Relaxed structures from a DFT study of these cases:
- the close-packed steps (A and B in turn) on the (0001) surface of Co (P63/mmc); unreconstructed, one layer high, from the vicinal (01-18) surface with terraces 8.5 Å wide
- the (01-18) surface of Co (P63/mmc); unreconstructed, vicinal to (0001)

They can include metastable forms, forms that only their symmetry keeps from distorting, and reference structures, such as a clean host or a free molecule. Many lattices were held, and may come from another functional.

A slab (72 Co atoms, net moment 116.3 μB), relaxed in PBEsol:
72
Lattice="2.4539 0 0 0 17.4564 0 0 0 29" pbc="T T F"
Co 1.227 2.755 6.087
Co 0 12.166 6.252
Co 0 4.793 6.529
Co 1.227 14.208 6.674
Co 1.227 6.849 6.986
Co 0 16.265 7.139
Co 0 8.921 7.444
Co 1.227 0.873 7.526
Co 1.227 10.967 7.869
Co 0 2.961 8.076
Co 0 13.068 8.387
Co 1.227 5.034 8.554
Co 1.227 15.14 8.86
Co 0 7.105 9.013
Co 0 17.218 9.322
Co 1.227 9.165 9.495
Co 1.227 1.802 9.824
Co 0 11.235 9.987
Co 0 3.877 10.335
Co 1.227 13.301 10.496
Co 1.227 5.955 10.816
Co 0 15.372 10.972
Co 0 8.026 11.288
Co 1.227 17.434 11.435
Co 1.227 10.094 11.765
Co 0 2.051 11.918
Co 0 12.164 12.246
Co 1.227 4.129 12.41
Co 1.227 14.234 12.73
Co 0 6.201 12.891
Co 0 16.306 13.211
Co 1.227 8.268 13.372
Co 1.227 0.914 13.689
Co 0 10.333 13.855
Co 0 2.981 14.173
Co 1.227 12.401 14.339
Co 1.227 5.055 14.661
Co 0 14.475 14.827
Co 0 7.123 15.145
Co 1.227 16.543 15.311
Co 1.227 9.188 15.628
Co 0 1.151 15.789
Co 0 11.256 16.109
Co 1.227 3.223 16.27
Co 1.227 13.328 16.59
Co 0 5.293 16.754
Co 0 15.405 17.082
Co 1.227 7.362 17.235
Co 1.227 0.022 17.565
Co 0 9.43 17.712
Co 0 2.084 18.028
Co 1.227 11.502 18.184
Co 1.227 4.155 18.504
Co 0 13.579 18.665
Co 0 6.221 19.013
Co 1.227 15.655 19.176
Co 1.227 8.291 19.505
Co 0 0.239 19.678
Co 0 10.351 19.987
Co 1.227 2.316 20.14
Co 1.227 12.422 20.446
Co 0 4.389 20.613
Co 0 14.495 20.924
Co 1.227 6.489 21.131
Co 1.227 16.583 21.474
Co 0 8.535 21.556
Co 0 1.191 21.861
Co 1.227 10.607 22.014
Co 1.227 3.249 22.326
Co 0 12.663 22.471
Co 0 5.29 22.748
Co 1.227 14.701 22.913

A slab (52 Co atoms, net moment 84.7 μB), relaxed in PBEsol:
52
Lattice="2.4539 0 0 0 17.4564 0 0 0 24.2" pbc="T T F"
Co 0 13.095 6.098
Co 1.227 5.059 6.277
Co 1.227 15.137 6.545
Co 0 7.099 6.692
Co 0 17.192 6.997
Co 1.227 9.158 7.147
Co 1.227 1.808 7.455
Co 0 11.217 7.536
Co 0 3.856 7.891
Co 1.227 13.307 8.087
Co 1.227 5.96 8.41
Co 0 15.379 8.568
Co 0 8.036 8.874
Co 1.227 17.448 9.025
Co 1.227 10.114 9.331
Co 0 2.053 9.502
Co 0 12.152 9.836
Co 1.227 4.128 10.004
Co 1.227 14.226 10.355
Co 0 6.191 10.519
Co 0 16.299 10.833
Co 1.227 8.257 10.987
Co 1.227 0.912 11.301
Co 0 10.322 11.448
Co 0 2.982 11.771
Co 1.227 12.398 11.933
Co 1.227 5.059 12.267
Co 0 14.474 12.429
Co 0 7.134 12.752
Co 1.227 16.544 12.899
Co 1.227 9.199 13.213
Co 0 1.157 13.367
Co 0 11.266 13.681
Co 1.227 3.231 13.845
Co 1.227 13.328 14.196
Co 0 5.304 14.364
Co 0 15.404 14.698
Co 1.227 7.342 14.869
Co 1.227 0.008 15.175
Co 0 9.421 15.326
Co 0 2.078 15.632
Co 1.227 11.497 15.79
Co 1.227 4.15 16.113
Co 0 13.6 16.309
Co 0 6.239 16.664
Co 1.227 15.648 16.745
Co 1.227 8.299 17.053
Co 0 0.265 17.203
Co 0 10.358 17.508
Co 1.227 2.319 17.655
Co 1.227 12.398 17.923
Co 0 4.362 18.102
